Relaxed structures: In0.8125Ga0.1875Sb/In0.8125Al0.1875Sb on In0.8125Ga0.1875Sb(001)

Each layer is strained to the substrate's lattice, and an alloy is one quasirandom cell.

Bulk In0.8125Al0.1875Sb, strained in its (001) plane (In0.8125Al0.1875Sb), relaxed in r2SCAN+rVV10:
{"group": "C2", "cell": {"a": 12.898, "b": 12.898, "c": 12.915, "beta": 90.0}, "sites": [["Al", "2a", 0, 0.7464, 0], ["Al", "4c", 0.0001, 0.5018, 0.7519], ["In", "2a", 0, 0.2538, 0], ["In", "2b", 0, 0.2538, 0.5], ["In", "2b", 0, 0.7463, 0.5], ["In", "4c", 0.0004, 0.998, 0.2481], ["In", "4c", 0.2463, 0.5001, 0.5003], ["In", "4c", 0.2465, 0.4999, 0.9997], ["In", "4c", 0.2482, 0.7497, 0.7518], ["In", "4c", 0.2483, 0.7503, 0.2482], ["Sb", "4c", 0.1155, 0.6249, 0.8751], ["Sb", "4c", 0.1202, 0.6202, 0.3689], ["Sb", "4c", 0.1203, 0.3799, 0.1311], ["Sb", "4c", 0.1207, 0.3805, 0.6329], ["Sb", "4c", 0.1209, 0.8695, 0.1171], ["Sb", "4c", 0.1254, 0.1255, 0.8769], ["Sb", "4c", 0.1255, 0.8745, 0.6232], ["Sb", "4c", 0.126, 0.1251, 0.375]]}

A superlattice of the two layers (5 Al, 5 Ga, 38 In and 48 Sb atoms), relaxed in r2SCAN:
96
Lattice="9.1203 0 0 0 9.1203 0 0 0 38.71" pbc="T T T"
Ga 4.605 4.607 0.807
In 9.085 4.601 0.804
In 4.598 9.083 0.808
In 9.073 9.074 0.813
Sb 2.377 4.588 2.288
Sb 6.752 4.652 2.419
Sb 2.288 9.101 2.4
Sb 6.82 9.013 2.531
In 2.321 2.321 3.975
In 6.806 2.307 4.017
In 2.308 6.805 4.019
Ga 6.795 6.794 4.034
Sb 9.025 6.821 5.526
Sb 0.013 2.287 5.59
Sb 4.64 6.749 5.637
Sb 4.553 2.371 5.7
Ga 4.574 4.574 7.211
In 9.11 4.572 7.215
In 4.571 9.105 7.222
In 9.106 9.098 7.215
Sb 2.377 4.572 8.75
Sb 6.746 4.558 8.771
Sb 6.829 0.003 8.885
Sb 2.289 9.113 8.863
In 2.32 2.32 10.476
In 6.805 2.32 10.481
In 2.319 6.804 10.47
In 6.803 6.802 10.475
Sb 9.113 2.29 12.089
Sb 0.003 6.827 12.066
Sb 4.572 2.376 12.201
Sb 4.558 6.747 12.179
Ga 4.574 4.575 13.738
In 9.105 4.571 13.733
In 4.573 9.11 13.737
In 9.097 9.105 13.733
Sb 2.372 4.553 15.253
Sb 6.748 4.641 15.316
Sb 2.284 0.012 15.358
Sb 6.825 9.024 15.423
In 6.807 2.306 16.93
In 2.307 6.809 16.936
Ga 6.798 6.798 16.919
In 2.319 2.317 16.974
Sb 9.014 6.821 18.426
Sb 4.654 6.756 18.531
Sb 9.101 2.288 18.554
Sb 4.587 2.367 18.66
Al 4.603 4.601 20.147
In 9.08 4.598 20.146
In 4.6 9.083 20.147
In 9.073 9.075 20.141
Sb 2.367 4.591 21.637
Sb 2.284 9.098 21.737
Sb 6.754 4.653 21.767
Sb 6.827 9.027 21.867
In 2.315 2.316 23.319
In 6.809 2.31 23.364
In 2.31 6.81 23.369
Al 6.808 6.809 23.382
Sb 0.013 2.288 24.944
Sb 9.038 6.828 24.887
Sb 4.55 2.367 25.044
Sb 4.642 6.754 24.986
Al 4.571 4.574 26.571
In 9.113 4.574 26.574
In 4.569 9.106 26.573
In 9.11 9.103 26.572
Sb 2.369 4.571 28.117
Sb 6.753 4.559 28.133
Sb 6.83 0.003 28.236
Sb 2.289 9.114 28.218
In 2.315 2.315 29.835
In 6.809 2.315 29.838
In 2.314 6.809 29.831
In 6.807 6.807 29.835
Sb 0.002 6.832 31.434
Sb 9.114 2.288 31.452
Sb 4.558 6.753 31.536
Sb 4.571 2.369 31.552
Al 4.573 4.571 33.098
In 9.105 4.569 33.096
In 4.573 9.113 33.096
In 9.102 9.11 33.101
Sb 2.366 4.551 34.623
Sb 2.29 0.014 34.728
Sb 6.754 4.642 34.681
Sb 6.824 9.038 34.786
In 6.809 2.313 36.302
In 2.311 6.808 36.307
Al 6.807 6.805 36.289
In 2.319 2.319 36.351
Sb 9.027 6.829 37.8
Sb 9.099 2.284 37.929
Sb 4.652 6.751 37.905
Sb 4.592 2.378 38.035
